Relaxed structures: Fm-3m Pt(111) on P6/mmm SrPd5(0001)

4 cells of Pt(111) on 1 of SrPd5(0001), with [1-10] along [11-20]; the film is strained by −3.2% and −3.2% in the plane and +4.4% along its normal. The learned potential PET-MAD placed the film on the substrate, for up to three pairs of terminations. DFT then relaxed up to 6 Å on each side of the interface, with the rest of the substrate held and the rest of the film rigid, and the same atoms of each slab alone.

The interface (15 Pd, 24 Pt and 3 Sr atoms), relaxed in r2SCAN+rVV10:
42
Lattice="5.3874 0 0 -2.6937 4.6656 0 0 0 38.4" pbc="T T F"
Pd 2.695 1.562 6.651
Pd 0 3.116 6.652
Sr -0.001 0.004 6.954
Pd 2.694 0.002 8.861
Pd -1.346 2.334 8.862
Pd 1.347 2.333 8.862
Pd 2.694 1.556 11.036
Pd 0 3.112 11.036
Sr 5.386 0.001 11.11
Pd -1.344 2.334 13.214
Pd 1.349 2.332 13.204
Pd 0.001 4.664 13.214
Pd 2.686 1.561 15.371
Pd 0.018 3.1 15.386
Sr -2.688 4.663 15.535
Pd 2.693 0.004 17.556
Pd 1.361 2.325 17.574
Pd 4.037 2.332 17.556
Pt 0.07 1.503 19.827
Pt 2.769 1.512 19.828
Pt -1.274 3.846 19.838
Pt 1.427 3.854 19.827
Pt 1.928 0.44 22.24
Pt 4.623 0.442 22.219
Pt 3.278 2.777 22.24
Pt 0.589 2.771 22.257
Pt -0.136 1.633 24.625
Pt 2.559 1.635 24.62
Pt -1.481 3.967 24.637
Pt 1.213 3.969 24.625
Pt 1.736 0.555 27.019
Pt 4.43 0.555 27.019
Pt 0.389 2.888 27.019
Pt 3.083 2.888 27.019
Pt -0.958 2.107 29.376
Pt 1.736 2.107 29.376
Pt -2.305 4.439 29.376
Pt 0.389 4.439 29.376
Pt 0.387 1.332 31.779
Pt 3.08 1.332 31.779
Pt -0.96 3.664 31.779
Pt 1.734 3.664 31.779

The slab of P6/mmm SrPd5(0001) alone (15 Pd and 3 Sr atoms), relaxed in r2SCAN+rVV10:
18
Lattice="5.3874 0 0 -2.6937 4.6656 0 0 0 24" pbc="T T F"
Pd 2.695 1.562 6.537
Pd 0 3.116 6.538
Sr -0.001 0.004 6.84
Pd 2.694 0.002 8.747
Pd -1.346 2.334 8.748
Pd 1.347 2.333 8.748
Pd 2.694 1.556 10.921
Pd 0 3.112 10.922
Sr 5.386 0.001 10.996
Pd 2.693 0.001 13.102
Pd -1.348 2.334 13.102
Pd 1.346 2.334 13.101
Pd 2.694 1.555 15.255
Pd -0.003 3.112 15.255
Sr 5.386 0.001 15.419
Pd 2.69 0.001 17.433
Pd 1.347 2.336 17.432
Pd 4.04 2.332 17.433

The strained slab of Fm-3m Pt(111) alone (24 Pt atoms), relaxed in r2SCAN+rVV10:
24
Lattice="5.3874 0 0 -2.6937 4.6656 0 0 0 25.6" pbc="T T F"
Pt 0.198 1.456 6.851
Pt 2.891 1.456 6.851
Pt -1.149 3.789 6.851
Pt 1.544 3.789 6.851
Pt 2.015 0.4 9.258
Pt 4.709 0.4 9.259
Pt 0.668 2.733 9.258
Pt 3.362 2.733 9.259
Pt -0.069 1.6 11.633
Pt 2.625 1.6 11.633
Pt -1.416 3.933 11.633
Pt 1.278 3.933 11.633
Pt 1.747 0.55 14.014
Pt 4.441 0.55 14.014
Pt 0.401 2.883 14.014
Pt 3.094 2.883 14.014
Pt -0.947 2.102 16.371
Pt 1.747 2.102 16.371
Pt -2.293 4.435 16.371
Pt 0.4 4.435 16.371
Pt 0.398 1.327 18.774
Pt 3.092 1.327 18.774
Pt -0.949 3.66 18.774
Pt 1.745 3.66 18.774

The interface (15 Pd, 24 Pt and 3 Sr atoms), relaxed in r2SCAN+rVV10:
42
Lattice="5.3874 0 0 -2.6937 4.6656 0 0 0 38.4" pbc="T T F"
Pd 2.693 0.004 6.584
Pd -1.344 2.333 6.583
Pd 1.345 2.335 6.585
Sr 0.004 0.004 8.685
Pd 2.697 1.56 8.779
Pd 0.006 3.114 8.78
Pd 2.693 0 10.942
Pd -1.343 2.329 10.941
Pd 1.347 2.331 10.944
Sr 5.387 0 13.029
Pd 2.687 1.559 13.128
Pd 0.006 3.107 13.128
Pd 2.69 0.002 15.311
Pd 1.343 2.335 15.317
Pd 4.037 2.335 15.311
Sr 5.383 0.003 17.098
Pd 2.687 1.56 17.546
Pd -0.004 3.113 17.545
Pt 2.681 0.008 19.814
Pt 1.334 2.341 19.82
Pt 4.028 2.341 19.814
Pt 5.373 0.009 19.995
Pt 0.702 1.168 22.333
Pt 3.392 1.154 22.253
Pt -0.655 3.49 22.251
Pt 2.035 3.476 22.334
Pt -1.333 2.328 24.663
Pt 1.36 2.328 24.703
Pt -2.681 4.661 24.701
Pt 0.014 4.66 24.663
Pt 0.533 1.25 27.072
Pt 3.227 1.25 27.072
Pt -0.814 3.583 27.072
Pt 1.88 3.583 27.072
Pt 1.88 0.469 29.429
Pt 4.573 0.469 29.429
Pt 0.533 2.802 29.429
Pt 3.227 2.802 29.429
Pt -0.816 2.027 31.832
Pt 1.877 2.027 31.832
Pt -2.163 4.359 31.832
Pt 0.531 4.359 31.832

The slab of P6/mmm SrPd5(0001) alone (15 Pd and 3 Sr atoms), relaxed in r2SCAN+rVV10:
18
Lattice="5.3874 0 0 -2.6937 4.6656 0 0 0 24" pbc="T T F"
Pd 2.693 0.004 6.54
Pd -1.344 2.333 6.539
Pd 1.345 2.335 6.541
Sr 0.004 0.004 8.64
Pd 2.697 1.56 8.735
Pd 0.006 3.114 8.736
Pd 2.693 0 10.898
Pd -1.343 2.329 10.897
Pd 1.347 2.331 10.9
Sr 2.694 4.664 13.001
Pd 2.691 1.556 13.076
Pd 0.002 3.107 13.075
Pd 1.346 2.332 15.252
Pd 4.04 2.332 15.252
Pd -0.001 4.664 15.25
Sr 2.692 4.664 17.152
Pd 2.695 1.551 17.479
Pd -0.003 3.113 17.479
